Relaxed structures from a DFT study of these cases:
- a regular As-As bond with added F near the interface of Al2O3 on As-terminated In0.5Ga0.5As(001)
- a regular As-As bond near the interface of Al2O3 on As-terminated In0.5Ga0.5As(001)

They can include metastable forms and reference structures, such as a clean host or a free molecule. Learned potentials proposed many of the starting structures, and made any amorphous part.

A periodic cell (Al58As56FGa24H4In24O81, net moment 1 μB), relaxed in HSE06:
248
Lattice="11.849 0 0 0 11.7451 0 -0.5169 -0.4714 31.2563" pbc="T T T"
As 0.933 0.727 0.214
As 7.977 2.092 0.207
As 4.181 4.728 0.197
As 8.119 7.727 0.264
As 10.661 4.824 0.396
H 5.281 5.757 0.406
As 0.671 6.487 0.499
As 3.478 9.336 0.627
As 9.597 9.677 0.639
In 5.802 8.717 1.546
In 11.816 2.747 1.553
In 5.734 2.932 1.649
Ga 2.665 11.463 1.584
Ga 8.531 0 1.721
Ga 2.639 5.711 1.887
Ga 9.012 5.919 1.853
In 11.694 8.597 1.871
As 4.125 1.298 2.991
As 10.094 1.375 3.095
As 7.389 4.394 3.096
As 4.198 7.187 3.172
As 7.258 10.168 3.197
As 1.426 4.108 3.283
As 1.398 10.122 3.278
As 10.148 7.271 3.502
Ga 8.694 2.814 4.563
In 11.592 11.599 4.647
In 5.657 11.652 4.625
Ga 2.856 2.707 4.657
In 5.722 5.701 4.672
Ga 2.806 8.63 4.658
In 11.724 5.628 4.762
Ga 8.657 8.734 4.752
As 1.423 1.272 6.109
As 7.319 1.347 6.067
As 4.181 4.186 6.146
As 10.031 4.212 6.147
As 7.294 7.201 6.149
As 4.123 10.146 6.13
As 1.451 7.173 6.153
As 10.049 10.161 6.188
Ga 8.667 -0.11 7.579
In 5.766 2.755 7.636
In 11.678 2.75 7.574
Ga 2.798 5.684 7.575
Ga 8.679 5.724 7.601
In 11.664 8.636 7.607
In 5.714 8.68 7.605
Ga 2.754 11.572 7.626
As 10.065 1.302 9.044
As 1.405 4.249 9.035
As 4.147 7.152 9.038
As 4.145 1.296 9.099
As 7.327 4.259 9.102
As 10.049 7.181 9.087
As 1.395 10.101 9.104
As 7.315 10.158 9.051
Ga 2.772 2.811 10.517
Ga 8.728 2.768 10.512
In 11.636 5.666 10.53
Ga 2.784 8.585 10.512
Ga 8.656 8.681 10.526
In 11.621 11.578 10.548
In 5.754 -0.16 10.581
In 5.699 5.718 10.563
As 1.362 1.377 11.948
As 7.37 1.343 12.022
As 10.073 4.177 12.025
As 1.411 7.11 11.979
As 7.287 7.204 12.009
As 4.187 10.022 11.968
As 10.002 10.14 12.027
As 4.122 4.248 12.062
Ga 2.782 -0.16 13.23
Ga 8.64 5.663 13.388
In 11.618 8.579 13.355
In 5.812 2.833 13.5
Ga 8.701 -0.09 13.558
In -0.184 2.758 13.578
Ga 2.712 5.677 13.552
In 5.738 8.623 13.594
As 1.316 10.226 14.617
As 4.207 1.184 14.7
As 10.069 7.039 14.789
As 7.316 4.359 15.033
As 4.026 7.185 15.038
As 7.37 10.149 15.03
As 10.092 1.342 15.149
As 1.383 4.184 15.136
Ga 2.663 8.944 16.171
Ga 2.909 2.502 16.277
Ga 8.955 8.633 16.271
In 5.578 -0.225 16.438
In -0.159 11.394 16.437
In 11.499 5.679 16.519
Ga 8.692 2.931 16.551
In 5.586 5.703 16.582
As 0.711 7.92 17.431
As 7.135 7.615 17.612
As 2.041 0.53 17.716
As 4.548 3.53 17.732
H 8.39 0.304 17.766
As 7.282 1.34 17.815
As 10.678 9.445 17.88
As 3.666 10.401 17.884
As 9.893 4.498 18.245
H 1.15 7.727 18.866
Al 2.951 3.961 19.399
O 9.583 -0.249 19.738
O 1.344 4.654 19.73
O 6.731 5.857 19.737
Al -0.216 3.727 19.849
O -0.001 1.928 19.868
Al 8.536 5.888 20.039
Al 1.575 1.03 20.064
Al 6.698 7.901 20.05
O 6.824 9.697 20.104
F 10.082 7.054 20.194
O 4.55 0.385 20.336
Al 7.456 1.756 20.268
Al 10.396 1.044 20.488
O 9.139 2.334 20.508
O 2.736 2.445 20.453
O 3.738 5.147 20.527
Al 8.317 10.652 20.51
O 6.06 2.801 20.71
Al 4.459 2 20.762
Al 5.376 5.758 20.842
Al 5.651 10.908 20.759
O 7.166 0.171 21.049
Al 2.067 5.826 21.041
O 5.198 7.542 20.985
O 1.176 -0.152 21.249
O 7.998 7.381 21.194
O 2.55 7.509 21.4
O 11.154 3.816 21.592
O 8.71 4.947 21.555
O 0.374 6.36 21.646
Al 9.851 8.104 21.652
O 9.146 9.79 21.814
O -0.302 8.896 21.876
Al 9.312 3.35 21.994
Al 3.993 8.378 22.023
O 4.715 10.066 22.054
O 10.551 0.766 22.249
Al 0.664 10.383 22.347
Al 6.161 3.393 22.44
O 6.174 5.186 22.359
Al 1.041 7.832 22.414
O 4.343 2.695 22.473
O 1.963 4.757 22.511
O 7.764 2.551 22.595
Al 0.155 4.966 22.646
Al 7.917 6.125 22.715
Al 2.716 3.267 22.911
O 1.98 9.387 23.003
O 9.518 7.089 23.095
Al 9.734 10.707 23.217
Al 11.389 1.882 23.33
O 1.245 2.428 23.37
Al 4.781 10.996 23.617
O 5.889 0.766 23.72
O 10.062 3.027 23.66
O 4.086 7.747 23.713
O 11.422 10.732 23.8
Al 7.503 1.436 23.939
O 8.482 -0.034 23.954
O 3.546 0.54 24.142
O 7.12 7.17 24.149
O 1.221 7.325 24.124
O 6.083 3.197 24.27
O 8.292 4.949 24.305
O -0.388 5.148 24.343
Al 4.659 1.959 24.438
O 6.127 10.038 24.389
O 9.07 9.409 24.507
Al 8.868 7.666 24.625
Al 2.581 8.575 24.572
O 3.247 3.335 24.665
Al 5.431 7.244 24.734
Al 9.899 4.354 24.855
O 3.76 9.986 24.866
O -0.094 1.424 25.031
Al 6.693 4.674 25.026
Al 7.728 10.42 24.954
O 5.141 5.541 25.238
Al 1.482 2.386 25.261
Al 0.815 6.087 25.339
Al -0.142 -0.283 25.376
Al 3.022 -0.281 25.683
O 7.925 1.671 25.728
Al 3.647 4.667 25.824
O 1.349 10.759 25.926
O 2.478 5.912 25.951
O 9.566 6.969 26.021
Al 5.329 9.864 26.008
O 4.967 1.979 26.248
O 2.46 1.314 26.298
O 0.984 3.687 26.279
O 5.343 8.105 26.298
O 2.238 8.457 26.327
O 9.846 3.489 26.401
O 10.311 0.02 26.464
Al 9.564 1.684 26.527
O 7.135 10.248 26.595
Al 6.595 2.356 26.695
O 6.832 4.12 26.686
O 0.314 6.713 26.934
O 4.425 11.131 26.88
Al 10.605 7.555 27.274
O 11.161 9.254 27.284
Al 1.146 9.57 27.344
O 3.551 3.875 27.447
Al 3.529 2.058 27.526
Al 2.159 7.003 27.476
Al 1.118 3.661 28.007
Al 5.224 7.624 28.027
Al 10.643 10.838 27.983
Al 9.703 3.72 28.242
O 3.847 6.537 28.242
O 9.408 1.938 28.304
Al 6.775 4.854 28.292
Al 7.709 10.027 28.264
O 6.933 2.04 28.365
O 6.605 6.586 28.403
O 8.412 8.476 28.408
O 0.486 11.144 28.366
O 1.886 2.144 28.632
Al 4.774 11.244 28.638
O 11.354 4.108 28.676
O 8.477 4.915 28.725
O 1.702 5.281 28.726
O 1.797 8.465 28.661
O 9.07 11.123 28.719
O 4.729 9.164 28.765
O 4.484 1.356 28.886
O 10.352 6.763 28.858
Al 3.639 4.9 28.971
O 6.566 11.193 28.995
Al 8.445 6.856 29.088
Al 8.032 0.83 29.156
O 5.462 4.109 29.194
O 3.008 11.053 29.194
Al 1.578 0.467 29.348
Al -0.078 5.73 29.347
Al 3.092 9.286 29.576
Al 5.718 2.369 29.652
H 9.493 9.415 30.466

A periodic cell (Al58As56FGa24H4In24O81, charge -1), relaxed in HSE06:
248
Lattice="11.849 0 0 0 11.7451 0 -0.5169 -0.4714 31.2563" pbc="T T T"
As 0.958 0.746 0.225
As 7.968 2.112 0.167
As 4.192 4.738 0.176
As 8.129 7.733 0.266
As 10.678 4.838 0.385
H 5.291 5.771 0.37
As 0.686 6.502 0.469
As 3.505 9.359 0.625
As 9.611 9.687 0.63
In 5.826 8.73 1.549
In -0.013 2.768 1.555
In 5.758 2.953 1.631
Ga 2.694 11.483 1.59
Ga 8.549 0.018 1.703
Ga 2.657 5.728 1.868
Ga 9.035 5.931 1.854
In 11.719 8.609 1.857
As 4.16 1.316 2.992
As 10.114 1.388 3.087
As 7.414 4.404 3.096
As 4.223 7.196 3.167
As 7.29 10.183 3.195
As 1.456 4.127 3.28
As 1.423 10.132 3.275
As 10.18 7.283 3.498
Ga 8.722 2.825 4.568
In 11.62 11.612 4.647
In 5.693 11.667 4.63
Ga 2.889 2.723 4.659
In 5.754 5.715 4.676
Ga 2.836 8.642 4.659
In 11.758 5.645 4.768
Ga 8.692 8.746 4.756
As 1.459 1.282 6.11
As 7.358 1.355 6.077
As 10.071 4.218 6.149
As 4.162 10.153 6.131
As 4.22 4.194 6.153
As 1.491 7.182 6.161
As 7.334 7.209 6.155
As 10.089 10.169 6.195
Ga 8.709 -0.104 7.594
In 11.72 2.761 7.588
Ga 2.841 5.693 7.591
Ga 8.725 5.73 7.615
In 11.708 8.644 7.624
In 5.755 8.689 7.617
Ga 2.796 11.58 7.634
In 5.807 2.763 7.651
As 4.193 1.295 9.112
As 10.112 1.309 9.056
As 1.453 4.255 9.051
As 7.375 4.265 9.114
As 4.195 7.158 9.053
As 10.105 7.177 9.103
As 1.447 10.104 9.118
As 7.364 10.157 9.063
Ga 2.825 2.816 10.538
Ga 8.778 2.775 10.536
Ga 2.838 8.59 10.544
Ga 8.708 8.675 10.546
In -0.148 5.674 10.57
In 5.752 5.725 10.588
In 5.804 11.581 10.603
In 11.671 11.581 10.564
As 7.423 1.341 12.032
As 1.419 1.373 11.961
As 10.127 4.182 12.048
As 1.488 7.109 12.023
As 7.343 7.202 12.033
As 4.252 10.013 12.001
As 10.063 10.13 12.034
As 4.179 4.249 12.082
Ga 2.841 -0.16 13.255
Ga 8.699 5.668 13.434
In -0.175 8.575 13.391
In 5.871 2.833 13.524
Ga 8.747 -0.111 13.566
In -0.12 2.759 13.6
Ga 2.809 5.684 13.619
In 5.8 8.607 13.652
As 1.398 10.209 14.642
As 4.252 1.194 14.726
As 10.111 7.068 14.829
As 10.159 1.306 15.133
As 7.367 4.343 15.056
As 4.155 7.141 15.146
As 7.438 10.149 15.051
As 1.442 4.189 15.159
Ga 2.737 8.91 16.203
Ga 2.958 2.506 16.32
In 5.629 -0.239 16.441
Ga 8.971 8.638 16.358
Ga 8.779 2.902 16.529
In 11.519 5.657 16.541
In -0.086 11.385 16.451
In 5.801 5.73 16.777
As 0.77 7.896 17.44
H 8.408 0.299 17.764
As 2.092 0.542 17.758
As 7.314 1.347 17.788
As 4.554 3.529 17.821
As 7.53 7.39 17.854
As 10.767 9.456 17.908
As 3.722 10.404 17.905
As 9.937 4.413 18.219
H 1.224 7.705 18.871
Al 2.915 3.974 19.44
O 9.518 -0.285 19.732
O 1.302 4.645 19.736
Al -0.234 3.668 19.827
O 6.56 5.825 19.83
O -0.011 1.866 19.907
Al 8.411 5.963 19.883
Al 1.582 1.009 20.115
Al 6.61 7.893 20.07
O 6.735 9.694 20.113
Al 7.441 1.744 20.238
F 10.031 7.091 20.201
O 4.476 0.419 20.322
Al 10.36 0.992 20.48
O 9.127 2.296 20.502
Al 8.236 10.631 20.507
O 2.68 2.482 20.589
O 3.664 5.148 20.596
Al 4.461 2.046 20.711
O 6.072 2.807 20.698
Al 5.566 10.92 20.727
O 7.098 0.173 21.023
Al 5.271 5.794 20.956
O 5.109 7.575 21.045
Al 1.991 5.824 21.059
O 7.911 7.392 21.229
O 1.188 -0.184 21.282
O 8.648 4.958 21.442
O 2.47 7.506 21.409
O 11.11 3.806 21.56
Al 9.78 8.099 21.646
O 0.307 6.351 21.662
O 9.088 9.787 21.809
Al 9.273 3.383 21.936
O -0.356 8.9 21.905
Al 3.885 8.421 22.043
O 4.633 10.101 22.044
O 10.522 0.683 22.243
Al 6.154 3.386 22.429
O 6.128 5.184 22.435
Al 0.97 7.815 22.435
Al 0.635 10.366 22.367
O 4.357 2.693 22.461
O 1.894 4.73 22.515
O 7.751 2.553 22.585
Al 0.096 4.941 22.635
Al 7.897 6.114 22.649
Al 2.668 3.206 22.77
O 1.959 9.365 23.006
O 9.48 7.071 23.086
Al 9.719 10.715 23.188
Al 11.353 1.844 23.298
O 1.211 2.375 23.313
O 10.041 3.004 23.61
Al 4.748 11.006 23.604
O 5.866 0.761 23.725
O 4.028 7.75 23.723
O 11.402 10.716 23.823
O 8.456 -0.043 23.943
Al 7.482 1.434 23.922
O 3.516 0.546 24.124
O 1.163 7.324 24.148
O 8.287 4.927 24.245
O 7.079 7.117 24.188
O 6.076 3.189 24.273
O 11.417 5.132 24.334
Al 4.626 1.975 24.397
O 6.088 10.021 24.365
O 9.032 9.388 24.489
O 3.189 3.322 24.6
Al 8.827 7.643 24.615
Al 2.541 8.564 24.583
Al 5.38 7.239 24.727
Al 9.866 4.319 24.812
Al 6.662 4.727 24.947
O 3.722 9.992 24.863
Al 7.694 10.402 24.922
O -0.123 1.435 25.015
Al 1.475 2.402 25.2
O 5.079 5.535 25.212
Al 0.777 6.05 25.342
Al -0.16 -0.27 25.377
Al 2.993 -0.269 25.667
O 7.911 1.678 25.706
Al 3.594 4.65 25.769
O 2.451 5.919 25.943
O 1.326 10.769 25.939
O 9.528 6.978 26.027
Al 5.293 9.867 25.988
O 4.93 2.005 26.221
O 0.97 3.708 26.232
O 2.424 1.328 26.271
O 5.302 8.109 26.288
O 2.205 8.462 26.337
O 9.828 3.484 26.373
O 10.295 0.025 26.462
Al 9.543 1.683 26.505
Al 6.568 2.405 26.624
O 6.822 4.169 26.626
O 7.101 10.247 26.571
O 0.286 6.696 26.944
O 4.401 11.147 26.861
Al 10.583 7.558 27.261
O 11.139 9.254 27.288
O 3.506 3.88 27.414
Al 1.122 9.577 27.352
Al 3.506 2.065 27.49
Al 2.138 7.004 27.468
Al 1.105 3.669 27.965
Al 5.202 7.634 28.015
Al 10.615 10.841 27.976
Al 9.682 3.73 28.205
Al 6.759 4.87 28.241
O 3.826 6.55 28.238
Al 7.676 10.043 28.24
O 9.385 1.949 28.284
O 6.905 2.067 28.303
O 6.586 6.601 28.393
O 8.375 8.496 28.419
O 0.453 11.147 28.378
O 1.854 2.149 28.606
O 11.335 4.12 28.636
Al 4.749 11.262 28.614
O 8.455 4.921 28.701
O 1.689 5.281 28.707
O 1.776 8.47 28.668
O 9.039 11.137 28.7
O 4.713 9.178 28.753
O 4.455 1.372 28.862
Al 3.623 4.903 28.936
O 10.323 6.775 28.852
O 6.54 11.221 28.967
Al 8.001 0.854 29.106
O 5.439 4.125 29.142
Al 8.42 6.868 29.072
O 2.986 11.061 29.176
Al 1.558 0.479 29.332
Al -0.094 5.741 29.305
Al 5.702 2.387 29.599
Al 3.079 9.296 29.566
H 9.498 9.416 30.452

A periodic cell (Al58As56FGa24H4In24O81, charge -1), relaxed in r2SCAN:
248
Lattice="11.849 0 0 0 11.7451 0 -0.5169 -0.4714 31.2563" pbc="T T T"
As 0.931 0.74 0.212
As 7.941 2.073 0.233
As 4.132 4.699 0.186
As 8.117 7.737 0.246
As 10.651 4.827 0.386
H 5.241 5.722 0.379
As 0.673 6.499 0.492
As 3.471 9.349 0.623
As 9.601 9.697 0.627
In 11.803 2.754 1.568
In 5.788 8.716 1.567
Ga 2.649 11.462 1.597
Ga 8.529 0.001 1.748
In 5.722 2.941 1.694
Ga 2.628 5.705 1.899
Ga 9.007 5.929 1.85
In 11.684 8.606 1.886
As 4.107 1.297 2.998
As 10.087 1.382 3.11
As 7.39 4.418 3.114
As 4.191 7.175 3.179
As 7.264 10.167 3.204
As 1.421 4.113 3.294
As 1.391 10.129 3.291
As 10.136 7.272 3.508
Ga 8.691 2.825 4.588
In 5.662 11.662 4.634
Ga 2.845 2.708 4.67
In 5.737 5.733 4.717
Ga 2.812 8.637 4.661
In 11.607 11.627 4.677
In 11.726 5.643 4.787
Ga 8.649 8.73 4.779
As 1.442 1.287 6.134
As 7.33 1.351 6.089
As 4.179 4.182 6.141
As 4.128 10.146 6.099
As 10.028 4.224 6.165
As 1.469 7.178 6.172
As 7.276 7.253 6.199
As 10.051 10.173 6.186
Ga 8.703 -0.097 7.613
In 11.687 2.766 7.599
Ga 2.789 5.645 7.596
Ga 8.674 5.757 7.605
In 11.653 8.638 7.618
In 5.773 2.776 7.66
In 5.664 8.751 7.723
Ga 2.796 11.556 7.658
As 4.153 7.061 9.041
As 4.143 1.341 9.115
As 10.072 1.339 9.077
As 1.391 4.258 9.083
As 7.351 4.282 9.108
As 10.059 7.176 9.104
As 1.348 10.147 9.083
As 7.407 10.175 9.094
F 4.31 10.021 9.187
Ga 2.981 8.794 10.369
Ga 2.785 2.819 10.539
Ga 8.727 2.808 10.541
In 11.636 -0.134 10.572
In 5.712 5.696 10.6
In 11.67 5.731 10.598
Ga 8.73 8.708 10.561
In 5.687 11.515 10.56
As 1.395 1.375 12.004
As 7.352 1.364 11.991
As 1.464 7.23 11.95
As 7.307 7.229 12.011
As 4.121 4.231 12.095
As 10.086 4.211 12.057
As 4.19 10.057 12.132
As 10.095 10.146 12.082
Ga 2.775 -0.15 13.367
Ga 8.662 5.715 13.406
Ga 8.754 -0.019 13.473
In 5.814 2.811 13.543
Ga 2.649 5.697 13.471
In -0.135 8.609 13.487
In -0.16 2.786 13.608
In 5.769 8.609 13.655
As 4.143 1.259 14.82
As 9.982 7.143 14.874
As 1.411 10.235 14.86
As 7.433 10.267 14.913
As 4 7.089 14.975
As 7.317 4.413 15.056
As 10.131 1.33 15.151
As 1.394 4.248 15.153
Ga 2.852 8.849 16.302
Ga 8.807 8.779 16.329
In 5.629 -0.215 16.372
Ga 2.779 2.527 16.429
Ga 8.701 2.922 16.449
In 11.525 5.78 16.481
In -0.104 -0.244 16.643
In 5.529 5.701 16.598
As 0.754 7.959 17.532
As 6.59 7.967 17.519
H 8.428 0.325 17.734
As 2.112 0.589 17.805
As 7.322 1.364 17.759
As 4.564 3.49 17.797
As 4.681 9.6 17.894
As 10.645 9.447 17.968
As 9.978 4.514 18.247
H 1.07 7.647 18.983
Al 2.994 3.969 19.442
O 9.601 -0.231 19.747
O 1.396 4.681 19.752
O 6.876 5.898 19.83
Al -0.179 3.763 19.858
Al 6.918 7.85 19.908
O -0.008 1.976 19.975
Al 8.632 5.713 19.97
Al 1.569 1.073 20.092
Al 7.469 1.752 20.176
O 6.941 9.62 20.194
O 4.512 0.384 20.316
O 8.769 7.488 20.405
Al 10.4 1.061 20.501
O 9.133 2.344 20.525
Al 8.326 10.679 20.517
O 3.812 5.18 20.563
Al 5.61 10.832 20.588
Al 4.506 2.007 20.724
O 2.728 2.524 20.681
O 6.118 2.818 20.702
O 7.117 0.178 20.937
Al 5.471 5.755 20.877
Al 2.122 5.86 21.038
O 5.452 7.522 21.087
O 1.14 -0.1 21.296
O 2.629 7.537 21.404
O 11.141 3.881 21.59
O 8.74 4.968 21.604
O 0.38 6.408 21.598
Al 9.847 8.257 21.652
O -0.306 8.91 21.846
O 9.128 9.882 21.88
Al 9.336 3.335 22.018
Al 4.142 8.332 22.001
O 4.728 10.05 21.997
O 10.497 0.748 22.281
O 6.239 5.142 22.408
Al 1.078 7.868 22.388
Al 0.652 10.416 22.375
O 4.424 2.676 22.482
Al 6.185 3.34 22.455
O 1.982 4.777 22.496
Al 0.183 5.003 22.625
O 7.8 2.563 22.652
Al 2.71 3.201 22.697
Al 7.926 5.913 22.915
O 9.294 7.174 22.985
O 1.932 9.41 23.035
Al 9.739 10.864 23.215
Al 11.414 1.855 23.334
O 1.241 2.433 23.293
Al 4.796 10.989 23.56
O 5.892 0.755 23.744
O 10.104 3.009 23.676
O 4.105 7.728 23.707
O 11.411 10.74 23.823
O 8.471 0.031 24.008
Al 7.472 1.489 24.015
O 3.533 0.526 24.1
O 1.238 7.303 24.084
O 7.095 7.077 24.217
O 6.117 3.159 24.308
O 11.441 5.181 24.311
Al 4.634 1.954 24.419
O 8.314 4.867 24.381
O 6.136 10.013 24.354
O 9.062 9.447 24.527
O 3.225 3.305 24.598
Al 8.816 7.725 24.619
Al 2.586 8.574 24.557
Al 5.398 7.192 24.771
O 3.771 9.979 24.837
Al 9.958 4.305 24.9
Al 7.715 10.452 24.95
O -0.024 1.41 25.011
Al 6.682 4.632 25.1
Al 1.536 2.404 25.191
O 5.121 5.487 25.255
Al 0.827 6.077 25.313
Al -0.126 -0.276 25.4
Al 3.024 -0.287 25.657
O 7.898 1.669 25.807
Al 3.607 4.618 25.792
O 2.49 5.91 25.928
O 1.363 10.746 25.927
O 9.576 6.967 25.952
Al 5.32 9.855 25.976
O 4.94 1.978 26.249
O 0.987 3.705 26.217
O 2.461 1.312 26.268
O 5.33 8.097 26.302
O 2.246 8.443 26.315
O 9.861 3.46 26.447
O 10.32 0.043 26.478
Al 9.527 1.671 26.601
O 7.109 10.258 26.585
O 6.822 4.094 26.746
Al 6.554 2.331 26.762
O 0.306 6.711 26.89
O 4.419 11.121 26.864
Al 10.597 7.546 27.234
O 11.152 9.248 27.254
Al 1.147 9.558 27.335
O 3.512 3.86 27.437
Al 3.502 2.039 27.526
Al 2.152 6.982 27.469
Al 1.111 3.667 27.959
Al 5.212 7.622 28.036
Al 10.627 10.819 27.985
O 3.842 6.529 28.239
Al 7.692 10.018 28.25
Al 9.698 3.708 28.308
Al 6.762 4.851 28.34
O 9.382 1.933 28.37
O 6.899 2.021 28.425
O 6.596 6.586 28.407
O 8.413 8.465 28.356
O 0.468 11.131 28.361
O 1.852 2.136 28.599
Al 4.752 11.221 28.633
O 11.362 4.106 28.668
O 1.688 5.301 28.684
O 1.776 8.445 28.653
O 9.049 11.115 28.71
O 8.469 4.916 28.751
O 10.351 6.757 28.826
O 4.705 9.162 28.765
O 4.455 1.341 28.889
Al 3.625 4.892 28.967
O 6.546 11.17 29.001
Al 8.448 6.863 29.093
Al 7.999 0.806 29.209
O 5.428 4.101 29.201
O 2.975 11.039 29.165
Al 1.552 0.463 29.341
Al -0.081 5.729 29.352
Al 3.063 9.276 29.578
Al 5.668 2.358 29.703
H 9.524 9.421 30.457

A periodic cell (Al58As56FGa24H4In24O81, net moment 1 μB), relaxed in r2SCAN:
248
Lattice="11.849 0 0 0 11.7451 0 -0.5169 -0.4714 31.2563" pbc="T T T"
As 4.099 4.578 0.149
As 0.921 0.704 0.211
As 7.923 2.039 0.236
As 8.1 7.694 0.242
As 10.607 4.765 0.381
H 5.181 5.622 0.381
As 0.634 6.428 0.468
As 3.464 9.314 0.628
As 9.575 9.658 0.618
In 11.769 2.702 1.561
In 5.781 8.664 1.551
Ga 2.625 11.416 1.598
In 5.714 2.874 1.697
Ga 8.485 11.702 1.723
Ga 2.585 5.587 1.835
In 11.659 8.545 1.845
Ga 8.983 5.886 1.851
As 4.087 1.243 3.016
As 10.031 1.341 3.085
As 7.37 4.369 3.123
As 4.171 7.034 3.083
As 7.238 10.13 3.203
As 1.385 4.057 3.294
As 1.357 10.053 3.27
As 10.117 7.237 3.502
Ga 2.759 8.438 4.522
Ga 8.662 2.779 4.593
In 11.515 11.549 4.604
Ga 2.827 2.665 4.662
In 5.69 5.657 4.707
In 5.623 11.597 4.658
In 11.687 5.588 4.774
Ga 8.636 8.708 4.761
As 4.108 9.876 5.929
As 1.326 1.248 6.039
As 7.284 1.322 6.095
As 4.136 4.141 6.183
As 10.012 4.183 6.175
As 1.429 7.126 6.155
As 7.28 7.189 6.163
As 10.018 10.142 6.21
Ga 2.67 11.332 7.217
F 4.156 0.633 7.536
Ga 8.655 -0.103 7.604
In 11.671 2.732 7.619
Ga 2.783 5.669 7.608
Ga 8.725 5.78 7.613
In 5.695 8.661 7.637
In 11.719 8.685 7.622
In 5.812 2.814 7.671
As 10.04 1.317 9.085
As 1.384 4.262 9.091
As 7.397 4.352 9.108
As 4.127 7.143 9.079
As 10.076 7.259 9.087
As 1.496 10.184 9.072
As 7.29 10.186 9.081
As 4.57 1.841 9.733
In -0.158 -0.106 10.532
Ga 8.742 2.852 10.542
Ga 2.793 8.624 10.533
In 5.731 5.745 10.6
In 11.622 5.739 10.558
Ga 8.696 8.742 10.556
Ga 2.712 2.977 10.734
In 5.849 -0.159 10.757
As 1.367 1.405 12.047
As 1.37 7.21 12.014
As 7.32 7.262 12.026
As 4.173 10.05 12.026
As 10.108 10.197 12.041
As 7.453 1.439 12.105
As 10.09 4.243 12.076
As 4.134 4.377 12.193
Ga 2.798 -0.134 13.334
Ga 8.671 5.75 13.428
Ga 8.845 0.02 13.537
In -0.178 8.688 13.523
In -0.168 2.83 13.65
In 5.816 2.875 13.586
Ga 2.672 5.788 13.572
In 5.771 8.667 13.633
As 4.153 1.274 14.799
As 9.986 7.176 14.899
As 1.433 10.28 14.853
As 7.45 10.306 14.903
As 4.016 7.195 15.015
As 7.334 4.46 15.084
As 10.162 1.38 15.214
As 1.397 4.297 15.172
Ga 8.802 8.816 16.344
Ga 2.858 8.926 16.348
In 5.657 -0.165 16.373
Ga 2.798 2.559 16.419
Ga 8.712 2.972 16.496
In 11.535 5.821 16.515
In 5.529 5.752 16.61
In -0.064 -0.202 16.664
As 0.769 8.005 17.546
As 6.601 8.006 17.532
H 8.437 0.363 17.739
As 2.155 0.616 17.804
As 7.33 1.4 17.773
As 4.577 3.535 17.769
As 4.711 9.664 17.91
As 10.657 9.495 17.967
As 9.995 4.53 18.256
H 1.084 7.708 18.999
Al 3.009 3.963 19.442
O 9.596 -0.23 19.746
O 1.406 4.674 19.75
O 6.881 5.899 19.826
Al -0.165 3.755 19.865
Al 6.925 7.849 19.921
O -0.001 1.968 19.965
Al 8.636 5.715 19.979
Al 1.581 1.071 20.094
Al 7.465 1.759 20.198
O 6.946 9.615 20.209
O 4.498 0.37 20.329
O 8.777 7.488 20.404
Al 10.403 1.059 20.499
O 9.138 2.346 20.521
Al 8.324 10.681 20.527
O 3.82 5.171 20.565
Al 5.605 10.821 20.586
O 2.742 2.52 20.671
O 6.098 2.814 20.708
Al 4.501 1.982 20.769
O 7.109 0.178 20.933
Al 5.477 5.75 20.877
Al 2.128 5.85 21.041
O 5.454 7.517 21.086
O 1.146 -0.11 21.287
O 2.631 7.528 21.402
O 11.148 3.872 21.592
O 8.743 4.965 21.607
O 0.382 6.399 21.596
Al 9.851 8.254 21.657
O -0.301 8.903 21.841
O 9.135 9.88 21.88
Al 9.339 3.33 22.019
Al 4.143 8.323 22.004
O 4.728 10.039 21.998
O 10.501 0.747 22.278
O 6.242 5.138 22.408
Al 1.08 7.86 22.388
Al 0.659 10.409 22.371
O 4.419 2.667 22.502
Al 6.183 3.338 22.462
O 1.985 4.774 22.502
O 7.797 2.553 22.639
Al 0.184 5 22.629
Al 2.711 3.204 22.728
Al 7.929 5.908 22.922
O 9.297 7.169 22.986
O 1.936 9.4 23.033
Al 9.743 10.858 23.218
Al 11.413 1.849 23.337
O 1.241 2.424 23.3
Al 4.797 10.977 23.56
O 5.893 0.745 23.738
O 10.101 3.004 23.677
O 4.105 7.715 23.708
O 11.417 10.735 23.818
O 8.473 0.026 24.003
Al 7.472 1.483 24.012
O 3.534 0.512 24.102
O 1.234 7.296 24.087
O 7.098 7.072 24.218
O 6.123 3.147 24.309
O 11.443 5.172 24.316
Al 4.636 1.938 24.423
O 8.314 4.858 24.384
O 6.137 10.005 24.354
O 9.066 9.444 24.528
O 3.224 3.295 24.607
Al 8.818 7.722 24.619
Al 2.587 8.563 24.557
Al 5.401 7.182 24.771
O 3.772 9.965 24.837
Al 9.958 4.297 24.905
Al 7.716 10.448 24.948
O -0.03 1.4 25.014
Al 6.684 4.619 25.106
Al 1.53 2.389 25.199
O 5.124 5.477 25.257
Al 0.824 6.072 25.318
Al -0.125 -0.289 25.4
Al 3.023 -0.303 25.657
O 7.899 1.655 25.807
Al 3.609 4.61 25.795
O 2.487 5.896 25.93
O 9.579 6.957 25.949
O 1.362 10.73 25.928
Al 5.321 9.844 25.976
O 4.943 1.956 26.249
O 0.983 3.687 26.227
O 2.459 1.295 26.269
O 5.331 8.086 26.304
O 2.245 8.428 26.317
O 9.86 3.448 26.449
O 10.321 0.028 26.479
Al 9.529 1.657 26.598
O 7.111 10.249 26.584
O 6.821 4.077 26.749
Al 6.555 2.314 26.764
O 0.305 6.693 26.906
O 4.414 11.101 26.869
Al 10.592 7.539 27.234
O 11.153 9.236 27.256
Al 1.147 9.543 27.336
O 3.519 3.84 27.433
Al 3.504 2.021 27.522
Al 2.159 6.969 27.469
Al 1.108 3.643 27.966
Al 5.214 7.607 28.036
Al 10.629 10.808 27.986
O 3.846 6.51 28.241
Al 7.693 10.004 28.246
Al 9.696 3.692 28.308
Al 6.762 4.834 28.339
O 9.379 1.917 28.37
O 6.896 2.011 28.43
O 6.599 6.57 28.402
O 8.41 8.45 28.356
O 0.472 11.114 28.364
O 1.852 2.115 28.604
Al 4.752 11.203 28.635
O 11.36 4.092 28.671
O 1.694 5.281 28.682
O 1.778 8.428 28.656
O 9.051 11.099 28.714
O 8.469 4.902 28.75
O 10.345 6.747 28.824
O 4.707 9.143 28.774
O 4.453 1.322 28.887
Al 3.627 4.868 28.958
O 6.547 11.156 29
Al 8.443 6.844 29.08
Al 7.995 0.789 29.202
O 5.429 4.091 29.206
O 2.979 11.02 29.182
Al 1.556 0.444 29.342
Al -0.072 5.727 29.312
Al 3.065 9.256 29.581
Al 5.657 2.345 29.702
H 9.487 9.383 30.445
